Relaxed crystal structures

BiAsO4 (P21/m), relaxed in PBE:
{"group": "P2_1/m", "cell": {"a": 5.23, "b": 7.369, "c": 4.963, "beta": 98.23}, "sites": [["Bi", "2e", 0.1472, 0.25, 0.1394], ["As", "2e", 0.6201, 0.25, 0.6871], ["O", "2e", 0.3057, 0.25, 0.755], ["O", "2e", 0.5845, 0.25, 0.3408], ["O", "4f", 0.8038, 0.0729, 0.8305]]}

BiAsO4 (I41/amd), relaxed in PBE:
{"group": "I4_1/amd", "origin": 2, "cell": {"a": 7.386, "c": 6.504}, "sites": [["Bi", "4a", 0, 0.75, 0.125], ["As", "4b", 0, 0.25, 0.375], ["O", "16h", 0, 0.0732, 0.2033]]}

Bi2Si2O7 (P-1), relaxed in PBE:
{"group": "P-1", "cell": {"a": 6.275, "b": 5.637, "c": 4.71, "alpha": 93.04, "beta": 100.59, "gamma": 106.42}, "sites": [["Bi", "2i", 0.6998, 0.3149, 0.0328], ["Si", "2i", 0.222, 0.2008, 0.4183], ["O", "1b", 0, 0, 0.5], ["O", "2i", 0.3902, 0.3494, 0.7263], ["O", "2i", 0.1236, 0.4052, 0.2379], ["O", "2i", 0.3549, 0.0594, 0.2339]]}

BiVO4 (I41/amd), relaxed in PBE:
{"group": "I4_1/amd", "origin": 2, "cell": {"a": 7.401, "c": 6.472}, "sites": [["Bi", "4a", 0, 0.75, 0.125], ["V", "4b", 0, 0.25, 0.375], ["O", "16h", 0, 0.0698, 0.2058]]}

BiAsO3 (P21/m), relaxed in PBE:
{"group": "P2_1/m", "cell": {"a": 4.658, "b": 5.546, "c": 6.646, "beta": 115.83}, "sites": [["Bi", "2e", 0.276, 0.25, 0.709], ["As", "2e", 0.0225, 0.25, 0.1324], ["O", "2e", 0.3793, 0.25, 0.0947], ["O", "4f", 0.1125, 0.0124, 0.3398]]}
